Relaxed crystal structures

UCu2P2 (P-3m1), relaxed in r2SCAN:
{"group": "P-3m1", "cell": {"a": 3.893, "c": 6.428}, "sites": [["U", "1a", 0, 0, 0], ["Cu", "2d", "1/3", "2/3", 0.3714], ["P", "2d", "1/3", "2/3", 0.7396]]}

UNi2P2 (I4/mmm), relaxed in r2SCAN:
{"group": "I4/mmm", "cell": {"a": 3.803, "c": 9.92}, "sites": [["U", "2a", 0, 0, 0], ["Ni", "4d", 0, 0.5, 0.25], ["P", "4e", 0, 0, 0.3733]]}

BaIr2P2 (I4/mmm), relaxed in r2SCAN:
{"group": "I4/mmm", "cell": {"a": 3.958, "c": 12.757}, "sites": [["Ba", "2a", 0, 0, 0], ["Ir", "4d", 0, 0.5, 0.25], ["P", "4e", 0, 0, 0.3504]]}

BaIr2P2 (I4/mmm), relaxed in PBE:
{"group": "I4/mmm", "cell": {"a": 3.982, "c": 12.733}, "sites": [["Ba", "2a", 0, 0, 0], ["Ir", "4d", 0, 0.5, 0.25], ["P", "4e", 0, 0, 0.3517]]}

ThNi2P2 (P4/nmm), relaxed in r2SCAN:
{"group": "P4/nmm", "origin": 2, "cell": {"a": 4.107, "c": 8.958}, "sites": [["Th", "2c", 0.25, 0.25, 0.2467], ["Ni", "2a", 0.75, 0.25, 0], ["Ni", "2c", 0.25, 0.25, 0.6104], ["P", "2b", 0.75, 0.25, 0.5], ["P", "2c", 0.25, 0.25, 0.8726]]}

Th2GeP2 (P4/nmm), relaxed in r2SCAN:
{"group": "P4/nmm", "origin": 2, "cell": {"a": 4.065, "c": 14.958}, "sites": [["Ge", "2a", 0.75, 0.25, 0], ["Th", "2c", 0.25, 0.25, 0.1663], ["P", "2c", 0.25, 0.25, 0.4008], ["Th", "2c", 0.25, 0.25, 0.6054], ["P", "2c", 0.25, 0.25, 0.7903]]}

Th2HgP2 (P4/nmm), relaxed in r2SCAN:
{"group": "P4/nmm", "origin": 2, "cell": {"a": 4.146, "c": 14.538}, "sites": [["Hg", "2a", 0.75, 0.25, 0], ["Th", "2c", 0.25, 0.25, 0.1984], ["P", "2c", 0.25, 0.25, 0.3964], ["Th", "2c", 0.25, 0.25, 0.599], ["P", "2c", 0.25, 0.25, 0.7999]]}

AcRu2P2 (I4/mmm), relaxed in r2SCAN:
{"group": "I4/mmm", "cell": {"a": 4.042, "c": 11.51}, "sites": [["Ac", "2a", 0, 0, 0], ["Ru", "4d", 0, 0.5, 0.25], ["P", "4e", 0, 0, 0.3492]]}

Ca2AcP2 (I4/mmm), relaxed in r2SCAN:
{"group": "I4/mmm", "cell": {"a": 4.45, "c": 28.14}, "sites": [["Ca", "4c", 0, 0.5, 0], ["P", "4e", 0, 0, 0.0741], ["Ac", "4e", 0, 0, 0.1932], ["P", "4e", 0, 0, 0.3035], ["Ca", "4e", 0, 0, 0.4025]]}

AcTh2P2 (I4/mmm), relaxed in r2SCAN:
{"group": "I4/mmm", "cell": {"a": 4.122, "c": 17.972}, "sites": [["Ac", "2a", 0, 0, 0], ["P", "4e", 0, 0, 0.1699], ["Th", "4e", 0, 0, 0.3286]]}

AcTh2P2 (I41/amd), relaxed in r2SCAN:
{"group": "I4_1/amd", "origin": 1, "cell": {"a": 5.888, "c": 35.062}, "sites": [["P", "4a", 0, 0, 0], ["P", "4b", 0, 0, 0.5], ["P", "8e", 0, 0, 0.3328], ["Ac", "8e", 0, 0, 0.0852], ["Th", "8e", 0, 0, 0.2518], ["Th", "8e", 0, 0, 0.4161]]}

Th3P2 (I41/amd), relaxed in r2SCAN:
{"group": "I4_1/amd", "origin": 1, "cell": {"a": 5.768, "c": 34.404}, "sites": [["P", "4a", 0, 0, 0], ["P", "4b", 0, 0, 0.5], ["P", "8e", 0, 0, 0.3318], ["Th", "8e", 0, 0, 0.084], ["Th", "8e", 0, 0, 0.25], ["Th", "8e", 0, 0, 0.4152]]}

AcTh2P2 (P4/nmm), relaxed in r2SCAN:
{"group": "P4/nmm", "origin": 2, "cell": {"a": 4.137, "c": 34.937}, "sites": [["Ac", "2c", 0.25, 0.25, 0.1192], ["P", "2c", 0.25, 0.25, 0.2062], ["Th", "2c", 0.25, 0.25, 0.2898], ["P", "2c", 0.25, 0.25, 0.3741], ["Th", "2c", 0.25, 0.25, 0.4582], ["P", "2c", 0.25, 0.25, 0.5422], ["Th", "2c", 0.25, 0.25, 0.6262], ["P", "2c", 0.25, 0.25, 0.7104], ["Th", "2c", 0.25, 0.25, 0.7926], ["Ac", "2c", 0.25, 0.25, 0.9615]]}

BaAc2P2 (P4/nmm), relaxed in r2SCAN:
{"group": "P4/nmm", "origin": 2, "cell": {"a": 4.453, "c": 39.018}, "sites": [["Ba", "2c", 0.25, 0.25, 0.1344], ["P", "2c", 0.25, 0.25, 0.2153], ["Ac", "2c", 0.25, 0.25, 0.2991], ["P", "2c", 0.25, 0.25, 0.3783], ["Ac", "2c", 0.25, 0.25, 0.4598], ["P", "2c", 0.25, 0.25, 0.5406], ["Ac", "2c", 0.25, 0.25, 0.6204], ["P", "2c", 0.25, 0.25, 0.703], ["Ac", "2c", 0.25, 0.25, 0.7798], ["Ba", "2c", 0.25, 0.25, 0.9556]]}

BaAc2P2 (I4/mmm), relaxed in r2SCAN:
{"group": "I4/mmm", "cell": {"a": 4.438, "c": 19.226}, "sites": [["Ba", "2a", 0, 0, 0], ["P", "4e", 0, 0, 0.1678], ["Ac", "4e", 0, 0, 0.3278]]}

BaAc2P2 (P4/nmm), relaxed in PBE:
{"group": "P4/nmm", "origin": 2, "cell": {"a": 4.441, "c": 38.497}, "sites": [["Ba", "2c", 0.25, 0.25, 0.1314], ["P", "2c", 0.25, 0.25, 0.2122], ["Ac", "2c", 0.25, 0.25, 0.2971], ["P", "2c", 0.25, 0.25, 0.377], ["Ac", "2c", 0.25, 0.25, 0.4594], ["P", "2c", 0.25, 0.25, 0.541], ["Ac", "2c", 0.25, 0.25, 0.6217], ["P", "2c", 0.25, 0.25, 0.7052], ["Ac", "2c", 0.25, 0.25, 0.7827], ["Ba", "2c", 0.25, 0.25, 0.9569]]}

SrAc2P2 (P4/nmm), relaxed in r2SCAN:
{"group": "P4/nmm", "origin": 2, "cell": {"a": 4.448, "c": 37.113}, "sites": [["Sr", "2c", 0.25, 0.25, 0.1202], ["P", "2c", 0.25, 0.25, 0.201], ["Ac", "2c", 0.25, 0.25, 0.2888], ["P", "2c", 0.25, 0.25, 0.372], ["Ac", "2c", 0.25, 0.25, 0.4578], ["P", "2c", 0.25, 0.25, 0.5427], ["Ac", "2c", 0.25, 0.25, 0.6266], ["P", "2c", 0.25, 0.25, 0.7136], ["Ac", "2c", 0.25, 0.25, 0.7944], ["Sr", "2c", 0.25, 0.25, 0.9598]]}

CaAc2P2 (P4/nmm), relaxed in r2SCAN:
{"group": "P4/nmm", "origin": 2, "cell": {"a": 4.447, "c": 34.64}, "sites": [["Ca", "2c", 0.25, 0.25, 0.0999], ["P", "2c", 0.25, 0.25, 0.181], ["Ac", "2c", 0.25, 0.25, 0.2735], ["P", "2c", 0.25, 0.25, 0.363], ["Ac", "2c", 0.25, 0.25, 0.4547], ["P", "2c", 0.25, 0.25, 0.5457], ["Ac", "2c", 0.25, 0.25, 0.636], ["P", "2c", 0.25, 0.25, 0.7289], ["Ac", "2c", 0.25, 0.25, 0.8162], ["Ca", "2c", 0.25, 0.25, 0.9674]]}
